Relaxed structures from a DFT study of Y on Nb's site in Nb (Im-3m)

They can include metastable forms and reference structures, such as a clean host or a free molecule. Learned potentials proposed many of the starting structures, and made any amorphous part.

A periodic cell (Nb215Y), relaxed in r2SCAN:
216
Lattice="-9.9131 9.9131 9.9131 9.9131 -9.9131 9.9131 9.9131 9.9131 -9.9131" pbc="T T T"
Nb 8.183 8.183 -8.183
Nb 6.594 6.594 -6.594
Nb 9.913 6.593 -6.593
Nb 6.593 9.913 -6.593
Nb 4.957 4.957 -4.957
Nb 8.266 4.951 -4.951
Nb 11.56 4.951 -4.951
Nb 4.951 8.266 -4.951
Nb 4.951 11.56 -4.951
Nb 8.261 8.261 -4.939
Nb 3.319 3.319 -3.319
Nb 6.616 3.303 -3.303
Nb 9.913 3.301 -3.301
Nb 13.211 3.303 -3.303
Nb 3.303 6.616 -3.303
Nb 6.61 6.61 -3.297
Nb 9.913 6.604 -3.293
Nb 3.301 9.913 -3.301
Nb 6.604 9.913 -3.293
Nb 3.303 13.211 -3.303
Nb 1.73 1.73 -1.73
Nb 4.974 1.652 -1.652
Nb 8.263 1.652 -1.652
Nb 11.564 1.652 -1.652
Nb 14.852 1.652 -1.652
Nb 1.652 4.974 -1.652
Nb 1.652 8.263 -1.652
Nb 8.261 8.261 -1.651
Nb 1.652 11.564 -1.652
Nb 1.652 14.852 -1.652
Nb 4.962 4.962 -1.647
Nb 8.263 4.957 -1.65
Nb 11.563 4.957 -1.65
Nb 4.957 8.263 -1.65
Nb 4.957 11.563 -1.65
Y 0 0 0
Nb 3.338 0 0
Nb 6.624 0 0
Nb 9.913 0 0
Nb 13.203 0 0
Nb 16.488 0 0
Nb 0 3.338 0
Nb 3.32 3.32 0
Nb 6.62 3.309 0
Nb 9.913 3.306 0
Nb 13.206 3.309 0
Nb 0 6.624 0
Nb 3.309 6.62 0
Nb 6.612 6.612 0
Nb 9.913 6.607 0
Nb 0 9.913 0
Nb 3.306 9.913 0
Nb 6.607 9.913 0
Nb 0 13.203 0
Nb 3.309 13.206 0
Nb 0 16.488 0
Nb 4.962 4.962 1.647
Nb 8.263 4.957 1.65
Nb 11.563 4.957 1.65
Nb 4.957 8.263 1.65
Nb 4.957 11.563 1.65
Nb 1.73 -1.73 1.73
Nb 4.974 -1.652 1.652
Nb 8.263 -1.652 1.652
Nb 11.564 -1.652 1.652
Nb 14.852 -1.652 1.652
Nb -1.73 1.73 1.73
Nb 1.73 1.73 1.73
Nb 4.974 1.652 1.652
Nb 8.263 1.652 1.652
Nb 11.564 1.652 1.652
Nb 14.852 1.652 1.652
Nb -1.652 4.974 1.652
Nb 1.652 4.974 1.652
Nb -1.652 8.263 1.652
Nb 1.652 8.263 1.652
Nb 8.261 8.261 1.651
Nb -1.652 11.564 1.652
Nb 1.652 11.564 1.652
Nb -1.652 14.852 1.652
Nb 1.652 14.852 1.652
Nb 3.319 -3.319 3.319
Nb 6.616 -3.303 3.303
Nb 9.913 -3.301 3.301
Nb 13.211 -3.303 3.303
Nb 0 0 3.338
Nb 3.32 0 3.32
Nb 6.62 0 3.309
Nb 9.913 0 3.306
Nb 13.206 0 3.309
Nb -3.319 3.319 3.319
Nb 0 3.32 3.32
Nb 3.319 3.319 3.319
Nb 6.616 3.303 3.303
Nb 9.913 3.301 3.301
Nb 13.211 3.303 3.303
Nb -3.303 6.616 3.303
Nb 0 6.62 3.309
Nb 3.303 6.616 3.303
Nb 6.61 6.61 3.297
Nb 9.913 6.604 3.293
Nb -3.301 9.913 3.301
Nb 0 9.913 3.306
Nb 3.301 9.913 3.301
Nb 6.604 9.913 3.293
Nb -3.303 13.211 3.303
Nb 0 13.206 3.309
Nb 3.303 13.211 3.303
Nb 8.261 8.261 4.939
Nb 4.957 -4.957 4.957
Nb 8.266 -4.951 4.951
Nb 11.56 -4.951 4.951
Nb 1.652 -1.652 4.974
Nb 4.962 -1.647 4.962
Nb 8.263 -1.65 4.957
Nb 11.563 -1.65 4.957
Nb 4.962 1.647 4.962
Nb 8.263 1.65 4.957
Nb 11.563 1.65 4.957
Nb -1.652 1.652 4.974
Nb 1.652 1.652 4.974
Nb -4.957 4.957 4.957
Nb -1.647 4.962 4.962
Nb 1.647 4.962 4.962
Nb 4.957 4.957 4.957
Nb 8.266 4.951 4.951
Nb 11.56 4.951 4.951
Nb -4.951 8.266 4.951
Nb -1.65 8.263 4.957
Nb 1.65 8.263 4.957
Nb 4.951 8.266 4.951
Nb -4.951 11.56 4.951
Nb -1.65 11.563 4.957
Nb 1.65 11.563 4.957
Nb 4.951 11.56 4.951
Nb 6.594 -6.594 6.594
Nb 9.913 -6.593 6.593
Nb 3.303 -3.303 6.616
Nb 6.61 -3.297 6.61
Nb 9.913 -3.293 6.604
Nb 0 0 6.624
Nb 3.309 0 6.62
Nb 6.612 0 6.612
Nb 9.913 0 6.607
Nb -3.303 3.303 6.616
Nb 0 3.309 6.62
Nb 3.303 3.303 6.616
Nb 6.61 3.297 6.61
Nb 9.913 3.293 6.604
Nb -6.594 6.594 6.594
Nb -3.297 6.61 6.61
Nb 0 6.612 6.612
Nb 3.297 6.61 6.61
Nb 6.594 6.594 6.594
Nb 9.913 6.593 6.593
Nb -6.593 9.913 6.593
Nb -3.293 9.913 6.604
Nb 0 9.913 6.607
Nb 3.293 9.913 6.604
Nb 6.593 9.913 6.593
Nb 8.183 -8.183 8.183
Nb -8.183 8.183 8.183
Nb 8.183 8.183 8.183
Nb 4.951 -4.951 8.266
Nb 8.261 -4.939 8.261
Nb 1.652 -1.652 8.263
Nb 8.261 -1.651 8.261
Nb 4.957 -1.65 8.263
Nb 4.957 1.65 8.263
Nb -1.652 1.652 8.263
Nb 1.652 1.652 8.263
Nb 8.261 1.651 8.261
Nb 8.261 4.939 8.261
Nb -4.951 4.951 8.266
Nb -1.65 4.957 8.263
Nb 1.65 4.957 8.263
Nb 4.951 4.951 8.266
Nb -4.939 8.261 8.261
Nb -1.651 8.261 8.261
Nb 1.651 8.261 8.261
Nb 4.939 8.261 8.261
Nb 6.593 -6.593 9.913
Nb 3.301 -3.301 9.913
Nb 6.604 -3.293 9.913
Nb 0 0 9.913
Nb 3.306 0 9.913
Nb 6.607 0 9.913
Nb -3.301 3.301 9.913
Nb 0 3.306 9.913
Nb 3.301 3.301 9.913
Nb 6.604 3.293 9.913
Nb -6.593 6.593 9.913
Nb -3.293 6.604 9.913
Nb 0 6.607 9.913
Nb 3.293 6.604 9.913
Nb 6.593 6.593 9.913
Nb 4.951 -4.951 11.56
Nb 1.652 -1.652 11.564
Nb 4.957 -1.65 11.563
Nb 4.957 1.65 11.563
Nb -1.652 1.652 11.564
Nb 1.652 1.652 11.564
Nb -4.951 4.951 11.56
Nb -1.65 4.957 11.563
Nb 1.65 4.957 11.563
Nb 4.951 4.951 11.56
Nb 3.303 -3.303 13.211
Nb 0 0 13.203
Nb 3.309 0 13.206
Nb -3.303 3.303 13.211
Nb 0 3.309 13.206
Nb 3.303 3.303 13.211
Nb 1.652 -1.652 14.852
Nb -1.652 1.652 14.852
Nb 1.652 1.652 14.852
Nb 0 0 16.488
